Relaxed structures from a DFT study of N on O's site in amorphous In-Ga-Zn oxide (In:Ga:Zn = 1:2:1)

They can include metastable forms and reference structures, such as a clean host or a free molecule. Learned potentials proposed many of the starting structures, and made any amorphous part.

A periodic cell (Ga36In18O99Zn18), relaxed in r2SCAN:
171
Lattice="12.9293 0 0 0 12.9293 0 0 0 12.9293" pbc="T T T"
O 7.458 6.375 0.145
Ga 4.774 12.512 0.388
In 5.691 5.358 0.466
Ga 2.461 10.91 0.54
O 11.483 5.695 0.598
In 9.442 5.902 0.599
Ga 7.823 11.894 0.587
O 0.987 3.971 0.747
O 4.499 7.426 0.656
In 5.24 9.41 0.731
O 0.715 0.694 1.051
O 3.703 4.734 1.092
O 11.476 9.344 1.173
Ga 12 1.506 1.29
O 9.309 7.952 1.395
O 10.292 0.919 1.461
O 5.075 1.026 1.468
In 2.748 6.707 1.529
O 4.041 11.063 1.572
O 0.959 7.58 1.66
O 1.185 10.882 1.821
Zn 12.494 6.311 2.061
Zn 0.243 9.243 2.206
O 6.115 4.819 2.448
O 7.444 12.316 2.369
O 7.662 2.215 2.487
O 9.179 4.944 2.484
O 6.098 8.938 2.538
Ga 0.834 12.55 2.526
Ga 0.917 3.577 2.597
Zn 7.811 8.169 2.592
Ga 10.454 8.898 2.657
O 12.344 2.532 2.783
Ga 6.231 1.029 2.986
Zn 9.25 1.159 3.036
Ga 7.675 3.98 2.973
In 4.186 4.278 3.207
O 2.479 2.887 3.273
O 8.941 9.732 3.273
O 12.228 12.864 3.448
O 0.409 5.143 3.462
O 11.144 7.162 3.454
Zn 3.68 11.484 3.45
O 3.341 6.2 3.55
O 4.965 2.445 3.803
O 11.793 9.652 3.837
Ga 8.142 11.261 3.752
O 2.161 12.805 3.778
Ga 9.733 5.961 3.904
O 4.745 0.013 4.079
Ga 3.353 1.404 4.115
O 8.394 7.15 4.184
Ga 5.621 9.371 4.268
O 3.844 9.823 4.383
O 9.477 12.343 4.389
Ga 11.884 1.643 4.484
O 0.999 8.153 4.473
O 10.085 1.983 4.642
O 6.646 10.807 4.738
O 7.042 1.052 4.822
O 7.682 4.124 4.824
In 11.438 11.464 4.799
Ga 12.109 8.021 4.911
In 1.662 6.146 4.961
Zn 4.675 6.616 5.118
Zn 12.03 4.679 5.207
O 6.026 7.904 5.292
O 12.805 2.985 5.386
O 10.177 5.013 5.383
In 6.078 2.97 5.506
O 4.831 4.703 5.454
In 2.324 9.244 5.653
Zn 1.273 12.673 5.718
Ga 7.774 7.512 5.836
O 2.525 1.432 5.924
O 12.677 6.359 5.943
O 0.816 10.768 5.895
In 5.951 12.462 5.86
O 12.352 0.459 5.976
In 8.838 0.898 5.957
O 2.094 4.454 6.183
O 3.107 7.242 6.215
Ga 8.689 4.39 6.397
O 11.047 8.339 6.396
Ga 1.327 2.849 6.463
O 10.86 11.427 6.77
O 5.02 1.671 6.928
O 8.152 8.949 6.935
O 7.779 12.298 6.914
Zn 3.701 4.9 7.033
O 7.999 6.081 7.017
O 4.331 11.916 7.005
O 7.512 2.839 7.129
Ga 3.522 0.593 7.435
Ga 11.367 0.11 7.545
In 10.075 9.722 7.633
O 9.941 1.269 7.745
In 12.259 7.259 7.821
O 2.554 9.436 7.789
O 1.783 12.573 7.778
O 5.016 8.479 8.043
O 9.545 4.311 8.117
In 0.834 10.689 8.051
O 0.944 2.547 8.24
Ga 3.285 7.577 8.177
Ga 6.807 8.775 8.245
Zn 4.429 10.38 8.172
Ga 6.205 2.168 8.299
O 1.265 6.878 8.499
O 4.033 5.858 8.574
O 12.123 9.403 8.598
Ga 8.826 6.084 8.732
Ga 7.731 11.868 8.7
O 6.472 10.492 8.832
O 6.589 0.548 9.023
Ga 1.168 0.874 9.048
Ga 9.766 2.692 8.955
O 10.587 6.76 9.074
O 9.431 11.05 9.09
O 12.363 12.862 9.062
O 3.177 1.15 9.267
O 5.256 3.277 9.418
O 7.883 7.765 9.357
Zn 5.489 5.178 9.625
O 11.38 2.574 9.823
Zn 0.157 3.579 9.781
Zn 3.439 2.952 10.13
O 7.655 5.316 10.085
O 4.08 10.922 10.122
O 3.095 7.999 10.219
O 8.434 2.429 10.338
O 1.082 10.46 10.251
In 1.345 6.34 10.485
Ga 12.421 9.5 10.451
O 1.934 4.184 10.588
Zn 3.808 12.774 10.557
Ga 11.843 1.007 10.72
Ga 2.737 9.774 10.664
O 7.729 11.804 10.704
O 12.349 5.164 10.824
Zn 6.105 10.551 10.83
O 0.775 1.19 10.858
Ga 11.223 6.678 10.864
In 7.084 0.846 10.984
O 12.714 7.784 10.984
Ga 9.604 11.37 10.998
O 10.348 0.153 11.322
Ga 7.83 3.946 11.31
O 5.317 6.097 11.311
In 7.279 7.266 11.251
O 10.933 10.04 11.324
O 5.788 8.782 11.646
O 5.157 0.62 11.7
Ga 4.071 7.389 11.705
O 9.797 7.4 11.802
O 3.241 2.595 12.19
O 2.502 6.219 12.236
O 6.316 3.588 12.306
Zn 1.853 1.201 12.489
O 11.722 2.288 12.531
O 9.239 3.968 12.483
O 2.971 9.476 12.485
O 2.957 12.432 12.511
In 9.599 1.863 12.649
Zn 12.185 4.192 12.603
Ga 2.456 4.275 12.561
Ga 10.15 9.078 12.833
O 8.977 10.639 12.781
O 7.889 0.704 12.862
Zn 5.06 2.288 12.899
O 6.119 11.238 12.909

A periodic cell (Ga36In18NO98Zn18, charge -1), relaxed in r2SCAN:
171
Lattice="12.9293 0 0 0 12.9293 0 0 0 12.9293" pbc="T T T"
Zn 5.046 2.17 0.038
O 11.514 6.048 0.044
O 6.112 11.279 0.174
In 5.606 5.358 0.425
Zn 12.74 7.634 0.44
Ga 4.568 12.356 0.4
In 9.486 5.909 0.629
O 4.558 7.358 0.691
Ga 7.819 11.964 0.667
O 0.923 4.048 0.762
In 5.366 9.347 0.75
Ga 2.297 9.885 0.931
O 11.447 9.045 1.023
O 0.695 0.714 1.05
O 3.626 4.745 1.131
Ga 12.024 1.589 1.263
O 10.316 0.996 1.405
O 9.179 7.876 1.378
N 1.392 8.229 1.427
O 5.012 0.86 1.504
In 2.752 6.695 1.641
O 3.887 10.746 1.579
O 1.118 10.823 2.009
O 7.511 2.291 2.437
O 6.055 4.902 2.439
O 9.165 4.94 2.473
O 7.713 12.437 2.495
Ga 0.833 12.538 2.485
Ga 0.892 3.659 2.622
Ga 10.504 8.78 2.617
O 6.085 8.867 2.61
Zn 7.818 8.183 2.696
Zn 9.13 1.288 2.848
O 12.333 2.57 2.79
Zn 0.517 9.155 2.908
Ga 6.187 1.003 3.002
Ga 7.6 4.044 2.951
O 9.008 9.754 3.097
In 4.159 4.274 3.239
O 2.463 2.893 3.261
Zn 3.64 11.459 3.389
O 11.047 7.15 3.514
O 12.251 12.828 3.487
O 0.483 5.145 3.591
O 3.344 6.196 3.635
O 2.171 12.825 3.745
O 4.942 2.421 3.801
Ga 8.293 11.222 3.842
Ga 9.701 5.931 3.93
O 11.758 9.574 3.881
Ga 3.327 1.392 4.086
O 4.746 12.894 4.067
O 8.357 7.12 4.238
Ga 5.621 9.365 4.316
Ga 11.858 1.583 4.441
O 3.852 9.843 4.44
O 10.025 1.819 4.505
O 0.943 8.14 4.589
O 6.701 10.79 4.706
O 7.056 1.036 4.808
O 7.664 4.126 4.802
O 9.598 12.003 4.842
In 11.628 11.387 4.937
Zn 12.051 4.655 5.042
Ga 11.992 7.88 4.983
In 1.653 6.104 5.067
Zn 4.679 6.593 5.188
O 10.18 4.908 5.349
O 12.738 2.924 5.411
O 6.013 7.904 5.366
In 6.085 2.94 5.495
O 4.822 4.669 5.488
In 2.356 9.25 5.72
Zn 1.288 12.697 5.712
O 0.849 10.783 5.78
In 5.945 12.432 5.83
In 8.86 0.822 5.937
O 2.515 1.417 5.921
Ga 7.772 7.513 5.893
O 12.313 0.439 5.997
O 12.618 6.307 5.991
O 2.091 4.412 6.277
O 3.091 7.251 6.25
Ga 8.685 4.36 6.397
Ga 1.28 2.816 6.46
O 10.958 8.269 6.471
O 5.019 1.644 6.92
O 8.138 8.995 6.937
O 7.717 12.325 6.95
O 8.034 6.058 7.016
O 11.352 11.248 7.049
O 4.316 11.901 6.973
O 7.488 2.866 7.125
Zn 3.726 4.806 7.106
Ga 3.515 0.57 7.431
Ga 11.393 0.118 7.607
In 10.069 9.715 7.699
O 9.925 1.231 7.756
O 2.454 9.458 7.82
O 1.748 12.518 7.769
In 12.153 7.134 7.891
O 4.982 8.539 8.025
In 0.632 10.675 7.995
O 9.538 4.27 8.122
O 0.944 2.488 8.239
Ga 3.287 7.589 8.199
Ga 6.782 8.813 8.248
Zn 4.397 10.415 8.182
Ga 6.177 2.199 8.294
O 1.19 6.832 8.485
O 4.043 5.878 8.571
O 12.074 9.224 8.702
Ga 7.704 11.929 8.737
Ga 8.795 6.027 8.761
O 6.482 10.521 8.868
Ga 9.735 2.673 9.006
O 6.645 0.634 9.067
Ga 1.204 0.827 9.068
O 9.418 11.118 9.079
O 12.383 12.872 9.126
O 10.547 6.667 9.217
O 3.192 1.094 9.264
O 7.831 7.72 9.286
O 5.184 3.315 9.36
Zn 0.181 3.543 9.73
Zn 5.474 5.206 9.682
O 11.379 2.555 9.809
O 7.601 5.268 10.065
O 4.101 10.899 10.099
Zn 3.461 2.876 10.2
O 3.038 7.975 10.153
O 1.036 10.428 10.246
In 1.376 6.259 10.421
O 8.482 2.486 10.485
Ga 12.395 9.472 10.518
O 1.984 4.138 10.609
Ga 2.721 9.792 10.6
Zn 3.745 12.728 10.635
Ga 11.901 1.025 10.736
O 12.429 5.148 10.683
O 7.733 11.878 10.74
O 0.824 1.216 10.867
Zn 6.169 10.592 10.872
In 7.05 0.936 11.05
Ga 11.186 6.612 11.032
Ga 9.597 11.426 11.008
In 7.348 7.281 11.239
O 10.396 0.172 11.326
O 5.244 6.217 11.316
O 12.699 7.797 11.253
O 10.89 10.073 11.328
Ga 7.829 4.106 11.514
O 5.153 0.568 11.725
O 9.612 7.522 11.723
Ga 3.888 7.409 11.784
O 6.128 8.881 11.761
O 2.413 6.212 12.25
O 3.233 2.559 12.262
O 6.241 3.525 12.312
O 3.217 9.301 12.331
O 2.931 12.309 12.443
Zn 1.905 1.039 12.499
In 9.644 1.88 12.536
O 11.773 2.353 12.498
O 9.385 3.993 12.512
Zn 12.231 4.258 12.525
Ga 2.421 4.234 12.588
O 7.536 5.913 12.785
Ga 9.979 9.102 12.792
O 8.966 10.714 12.818
O 7.918 0.747 12.903

A periodic cell (Ga36In18NO98Zn18, charge -1), relaxed in HSE06:
171
Lattice="12.9293 0 0 0 12.9293 0 0 0 12.9293" pbc="T T T"
Zn 5.044 2.175 0.022
O 11.491 6.054 0.042
O 6.121 11.286 0.182
In 5.609 5.372 0.425
Zn 12.736 7.646 0.432
Ga 4.589 12.366 0.394
In 9.475 5.909 0.634
O 4.549 7.369 0.689
Ga 7.83 11.973 0.658
O 0.926 4.061 0.777
In 5.378 9.348 0.75
Ga 2.309 9.859 0.939
O 0.68 0.686 1.045
O 11.445 9.049 1.029
O 3.626 4.764 1.124
Ga 12.029 1.589 1.255
O 10.322 1.013 1.397
O 9.191 7.87 1.382
N 1.401 8.213 1.432
O 5.025 0.863 1.499
In 2.763 6.697 1.644
O 3.896 10.729 1.569
O 1.142 10.811 2.015
O 6.041 4.891 2.431
O 7.503 2.293 2.457
O 9.143 4.956 2.478
O 7.73 12.437 2.485
Ga 0.827 12.522 2.483
Ga 0.891 3.66 2.635
Ga 10.506 8.773 2.62
O 6.093 8.868 2.602
Zn 7.827 8.178 2.701
Zn 9.123 1.275 2.836
O 12.357 2.543 2.792
Zn 0.52 9.145 2.911
Ga 6.172 1.022 3.01
Ga 7.589 4.047 2.958
O 9.014 9.748 3.094
In 4.156 4.272 3.235
O 2.468 2.898 3.26
Zn 3.637 11.457 3.38
O 11.04 7.152 3.53
O 12.255 12.806 3.493
O 0.471 5.13 3.615
O 3.324 6.181 3.629
O 2.168 12.826 3.738
O 4.931 2.423 3.813
Ga 8.288 11.214 3.821
Ga 9.694 5.933 3.936
O 11.759 9.569 3.888
Ga 3.317 1.392 4.09
O 4.742 12.899 4.063
O 8.36 7.125 4.253
Ga 5.618 9.361 4.305
Ga 11.857 1.57 4.438
O 3.853 9.846 4.449
O 10.026 1.786 4.5
O 0.941 8.133 4.598
O 6.696 10.789 4.687
O 7.043 1.039 4.824
O 7.644 4.126 4.805
O 9.587 11.991 4.826
In 11.61 11.381 4.927
Ga 11.99 7.878 4.993
Zn 12.038 4.649 5.077
In 1.639 6.098 5.071
Zn 4.67 6.591 5.175
O 10.159 4.897 5.345
O 6.011 7.9 5.347
O 12.723 2.911 5.421
In 6.073 2.944 5.503
O 4.811 4.668 5.475
In 2.359 9.234 5.716
Zn 1.283 12.681 5.714
O 0.855 10.761 5.807
In 5.949 12.422 5.812
In 8.861 0.793 5.919
O 2.507 1.413 5.92
Ga 7.763 7.515 5.899
O 12.319 0.43 5.987
O 12.61 6.311 6.002
O 3.085 7.242 6.249
O 2.072 4.41 6.279
Ga 8.662 4.368 6.402
Ga 1.27 2.811 6.459
O 10.97 8.276 6.486
O 4.996 1.686 6.94
O 8.148 8.986 6.949
O 7.708 12.323 6.942
O 8.033 6.066 7.024
O 11.315 11.261 7.016
O 4.343 11.927 6.984
O 7.45 2.909 7.134
Zn 3.711 4.813 7.089
Ga 3.518 0.582 7.43
Ga 11.391 0.117 7.587
O 9.922 1.233 7.731
In 10.077 9.729 7.688
O 2.48 9.448 7.807
O 1.752 12.51 7.772
In 12.14 7.14 7.899
O 5.008 8.553 8.006
In 0.671 10.655 7.995
O 9.522 4.267 8.122
O 0.945 2.484 8.237
Ga 3.334 7.601 8.196
Zn 4.417 10.427 8.186
Ga 6.166 2.214 8.305
Ga 6.801 8.818 8.261
O 4.064 5.886 8.548
O 1.151 6.83 8.507
O 12.084 9.25 8.691
Ga 7.709 11.932 8.73
Ga 8.79 6.023 8.77
O 6.495 10.521 8.878
Ga 9.731 2.669 8.994
O 6.682 0.655 9.06
Ga 1.202 0.823 9.059
O 9.413 11.109 9.075
O 12.377 12.882 9.103
O 10.545 6.659 9.221
O 3.185 1.087 9.262
O 7.814 7.704 9.299
O 5.183 3.314 9.393
Zn 0.171 3.543 9.73
Zn 5.471 5.21 9.693
O 11.372 2.549 9.8
O 7.609 5.268 10.083
O 3.053 7.975 10.141
O 4.104 10.895 10.099
Zn 3.45 2.868 10.208
O 1.047 10.414 10.231
In 1.362 6.25 10.419
O 8.491 2.487 10.488
Ga 12.396 9.477 10.508
O 1.974 4.138 10.617
Ga 2.731 9.784 10.592
Zn 3.768 12.728 10.634
Ga 11.898 1.016 10.708
O 12.424 5.153 10.694
O 7.747 11.882 10.732
O 0.815 1.192 10.858
Zn 6.196 10.588 10.881
In 7.076 0.929 11.041
Ga 11.18 6.619 11.038
Ga 9.608 11.429 11.004
O 10.405 0.174 11.321
O 5.244 6.235 11.323
In 7.355 7.283 11.252
O 12.687 7.806 11.25
O 10.903 10.084 11.328
Ga 7.825 4.098 11.519
O 5.182 0.58 11.714
O 9.611 7.542 11.722
Ga 3.87 7.402 11.785
O 6.173 8.893 11.79
O 2.404 6.211 12.233
O 3.221 2.563 12.269
O 6.239 3.55 12.328
O 3.2 9.29 12.322
O 2.961 12.328 12.439
Zn 1.894 1.027 12.497
In 9.66 1.886 12.53
O 11.775 2.368 12.503
O 9.361 3.987 12.533
Zn 12.234 4.271 12.537
Ga 2.415 4.237 12.593
O 7.533 5.936 12.799
Ga 9.986 9.11 12.791
O 8.976 10.721 12.812
O 7.942 0.749 12.888
